Relaxed structures from a DFT study of P on Si's site next to interstitial N in SiC (P63mc); 4H polytype, on the Si site with 4 C at 1.89 to 1.90 Å

They can include metastable forms, forms that only their symmetry keeps from distorting, and reference structures, such as a clean host or a free molecule. Many lattices were held, and may come from another functional. Learned potentials proposed many of the starting structures, and made any amorphous part.

A supercell with the defect (80 C, 1 N, 1 P and 79 Si atoms), relaxed in r2SCAN:
161
Lattice="-6.1558 10.6622 0 7.6948 -2.6655 -10.0772 -12.3116 -5.3311 0" pbc="T T T"
Si -7.677 -2.696 -10.065
Si -6.16 -0.001 -10.074
Si -3.087 -0.011 -10.075
Si -0.003 -0.01 -10.073
Si 3.084 -0.012 -10.075
Si -1.563 2.63 -10.073
Si 1.542 2.634 -10.07
Si -3.076 5.327 -10.075
Si -9.189 -0.097 -10.01
Si -0.044 5.228 -10.012
C -10.772 2.635 -8.294
C -6.152 -5.333 -8.194
C -3.077 -5.329 -8.194
C -7.683 -2.674 -8.177
C -4.612 -2.666 -8.185
C -1.537 -2.664 -8.186
C 1.537 -2.664 -8.188
C 4.619 -2.665 -8.197
C -9.213 -0.023 -8.154
C -6.154 -0.002 -8.185
C -3.079 -0.003 -8.184
C -0.002 0.005 -8.181
C 3.078 -0.003 -8.186
C -7.699 2.666 -8.201
C -4.62 2.664 -8.188
C -1.553 2.664 -8.189
C 1.544 2.664 -8.189
C -6.157 5.33 -8.192
C -3.083 5.334 -8.187
C -0.017 5.308 -8.157
Si -4.615 -6.259 -7.61
Si -6.145 -3.563 -7.552
Si -3.075 -3.557 -7.555
Si 0 -3.557 -7.564
Si -4.615 -0.89 -7.553
Si -1.539 -0.89 -7.553
Si 1.537 -0.888 -7.556
Si 4.622 -0.89 -7.564
Si -9.252 1.782 -7.593
Si -6.163 1.778 -7.562
Si -3.084 1.774 -7.554
Si -0.004 1.794 -7.566
Si 3.082 1.775 -7.554
Si -7.699 4.44 -7.567
Si -4.621 4.442 -7.559
Si -3.078 7.115 -7.56
Si 0.017 7.114 -7.592
Si -7.68 -0.899 -7.535
Si -1.555 4.441 -7.545
Si 1.541 4.441 -7.549
C -7.7 -6.209 -5.669
C -6.146 -3.55 -5.657
C -9.234 -3.543 -5.66
C -10.77 -0.86 -5.668
C -4.61 -0.886 -5.659
C 1.528 -0.883 -5.652
C -12.319 1.794 -5.681
C -9.238 1.788 -5.683
C -6.158 1.779 -5.664
C -3.076 1.781 -5.66
C 0 1.832 -5.687
C -10.775 4.438 -5.692
C -7.696 4.443 -5.669
C -4.618 4.443 -5.662
C -1.551 4.468 -5.665
C -6.156 7.098 -5.665
C -3.093 7.125 -5.654
C -3.066 -3.551 -5.649
C -7.686 -0.887 -5.649
C -1.528 -0.889 -5.649
Si -6.152 -5.332 -5.051
Si 0 0.063 -5.076
Si -10.778 2.671 -5.055
Si -9.24 5.322 -5.054
Si -7.687 -2.662 -5.033
Si -4.605 -2.661 -5.032
Si -1.516 -2.672 -5.039
Si -10.763 -2.622 -5.047
Si -12.315 0.025 -5.049
Si -9.227 0.021 -5.045
Si -6.148 0.003 -5.034
Si -3.07 0.002 -5.037
Si 3.074 0.01 -5.041
Si -7.7 2.666 -5.048
Si -4.617 2.665 -5.038
Si -1.547 2.703 -5.046
Si -6.158 5.319 -5.039
Si -3.086 5.345 -5.04
Si -4.642 8 -5.041
Si -1.545 8.011 -5.044
C 0.007 0.417 -3.267
C -9.256 -5.315 -3.157
C -10.725 -2.532 -3.171
C -12.316 0.041 -3.158
C -9.214 0.045 -3.155
C -3.048 0.003 -3.153
C -10.789 2.672 -3.159
C -7.698 2.667 -3.155
C -1.576 2.786 -3.17
C -12.315 5.337 -3.158
C -9.253 5.305 -3.16
C -3.084 5.35 -3.155
C -7.68 -2.655 -3.146
C -4.58 -2.66 -3.143
C -6.142 0.003 -3.147
C -13.888 2.687 -3.149
C -4.613 2.661 -3.148
C -6.158 5.298 -3.143
C -7.654 7.918 -3.117
C -4.666 7.936 -3.118
Si -10.714 -4.276 -2.56
Si -1.587 1.042 -2.555
Si -7.696 -4.438 -2.521
Si -6.134 -1.775 -2.517
Si -3.035 -1.77 -2.492
Si -12.309 -1.726 -2.528
Si -9.2 -1.715 -2.522
Si -13.859 0.909 -2.518
Si -10.771 0.905 -2.524
Si -7.682 0.902 -2.518
Si -4.602 0.883 -2.516
Si -9.248 3.536 -2.522
Si -6.157 3.528 -2.516
Si -15.43 3.574 -2.495
Si -12.327 3.561 -2.522
Si -3.095 3.593 -2.516
Si -7.718 6.129 -2.505
Si -10.773 6.217 -2.519
Si -4.609 6.154 -2.501
P -6.16 8.538 -2.327
N -0.013 -0.561 -2.231
C -10.747 -4.402 -0.67
C -1.56 0.923 -0.666
C -12.309 -1.768 -0.63
C -9.223 -1.762 -0.627
C -6.147 -1.78 -0.624
C -13.851 0.888 -0.621
C -10.773 0.886 -0.626
C -7.689 0.887 -0.622
C -4.611 0.877 -0.624
C -15.412 3.544 -0.609
C -9.246 3.529 -0.625
C -6.155 3.531 -0.621
C -3.074 3.544 -0.622
C -12.318 3.552 -0.624
C -7.72 6.147 -0.617
C -13.85 6.216 -0.628
C -10.775 6.213 -0.625
C -4.594 6.157 -0.614
C -9.209 8.869 -0.607
C -6.157 8.598 -0.514
Si 0.001 -0.099 -0.308
Si -13.843 -2.67 -0.002
Si -10.77 -2.658 -0.006
Si -7.694 -2.665 -0.006
Si -12.309 -0.001 0
Si -9.231 0.003 0.001
Si -6.151 -0.003 -0.001
Si -3.059 0.004 -0.009
Si -15.406 5.342 -0.012
Si -12.318 5.33 0
